Relaxed point defects in Ba4CN4 (Pnma)

Each is one defect in a periodic cell, named by the atoms that it adds and removes. Nearby atoms may have rearranged, and its site needn't be the most stable one. Unless it was free, the lattice is the bulk crystal's, which may come from another functional.

One interstitial B atom (BBa48C12N48, net moment 1 μB), relaxed in r2SCAN with the lattice free:
109
Lattice="0.0001 -12.0835 -0.0001 -13.2149 -24.1671 0.1707 0.2047 -24.1669 -15.2036" pbc="T T T"
Ba -1.846 -35.105 -14.561
Ba -1.847 -27.35 -14.561
Ba -1.723 -31.227 -14.49
N -9.509 -51.426 -14.084
N -9.509 -47.279 -14.084
N -9.831 -43.311 -13.929
Ba -5.182 -41.329 -13.779
Ba -5.082 -37.269 -13.798
Ba -5.182 -33.209 -13.779
C -8.621 -43.311 -13.693
C -8.381 -47.311 -13.581
C -8.381 -39.311 -13.581
N -7.405 -43.311 -13.463
B -0.309 -25.186 -13.209
N -7.249 -39.271 -13.092
N -7.249 -35.267 -13.091
N -0.471 -33.231 -13.042
N -0.471 -29.224 -13.042
N -3.745 -39.303 -12.71
N -3.745 -35.235 -12.71
N -3.811 -31.227 -12.709
Ba -11.785 -51.64 -12.339
Ba -11.785 -47.065 -12.339
Ba -12.149 -43.311 -12.152
N 0.114 -25.186 -11.954
Ba -8.87 -45.222 -11.269
Ba -8.87 -41.4 -11.269
Ba -9.019 -37.269 -11.344
Ba -2.31 -33.288 -11.298
Ba -2.31 -29.167 -11.298
Ba -2.471 -25.186 -11.181
Ba -5.656 -39.273 -10.487
Ba -5.656 -35.265 -10.487
Ba -5.408 -31.227 -10.318
N -10.425 -47.206 -10.053
N -10.425 -39.416 -10.053
N -10.369 -43.311 -9.913
N -7.201 -37.269 -9.624
N -6.981 -33.192 -9.597
N -6.981 -29.263 -9.597
N -0.729 -19.144 -9.537
Ba -12.046 -37.269 -9.151
N -0.918 -27.313 -9.074
N -0.918 -23.058 -9.074
C -1.88 -19.144 -9.094
C -2.138 -27.227 -8.916
C -2.138 -23.144 -8.916
Ba -11.804 -45.298 -8.817
Ba -11.804 -41.324 -8.817
N -3.361 -27.134 -8.771
N -3.361 -23.237 -8.771
N -3.032 -31.227 -8.649
Ba -8.401 -39.266 -8.138
Ba -8.401 -35.272 -8.138
Ba -8.269 -31.227 -8.05
Ba -4.644 -29.187 -6.932
Ba -4.626 -25.186 -6.902
Ba -4.644 -21.184 -6.932
N -9.662 -37.269 -6.353
N -9.776 -33.254 -6.367
N -9.776 -29.201 -6.367
C -10.89 -37.269 -6.223
Ba -1.185 -19.144 -6.226
N -12.113 -37.269 -6.061
Ba -1.079 -23.176 -6.125
Ba -1.079 -15.112 -6.125
C -10.963 -41.308 -6.031
C -10.963 -33.23 -6.031
N -12.154 -41.33 -5.708
N -12.154 -33.209 -5.708
N -5.981 -31.227 -5.467
N -5.897 -27.224 -5.426
N -5.897 -23.147 -5.425
N -2.566 -21.131 -5.084
N -2.566 -17.157 -5.084
N -2.543 -13.102 -5.046
Ba -7.435 -33.253 -4.6
Ba -7.435 -29.202 -4.6
Ba -7.385 -25.186 -4.585
Ba -10.685 -35.287 -3.812
Ba -10.71 -31.227 -3.76
Ba -10.685 -27.168 -3.811
Ba -4.058 -19.144 -3.771
Ba -4.024 -23.159 -3.734
Ba -4.024 -15.129 -3.734
Ba -0.959 -17.142 -2.823
Ba -0.959 -9.062 -2.823
Ba -1.017 -13.102 -2.688
N -9.285 -29.196 -2.351
N -9.247 -25.186 -2.377
N -9.285 -21.176 -2.351
N -12.584 -35.269 -2.146
N -12.574 -31.227 -2.054
N -12.584 -27.185 -2.146
N -5.752 -25.186 -1.928
N -5.753 -21.141 -1.85
N -5.753 -17.147 -1.85
C -4.579 -21.132 -1.472
C -4.58 -17.156 -1.472
C -4.6 -13.102 -1.484
Ba -7.905 -27.198 -1.28
Ba -7.905 -23.173 -1.28
Ba -7.894 -19.144 -1.3
N -3.403 -17.165 -1.094
N -3.404 -9.04 -1.094
N -3.45 -13.102 -1.034
Ba -11.314 -33.258 -0.619
Ba -11.314 -29.197 -0.619
Ba -11.305 -25.186 -0.638
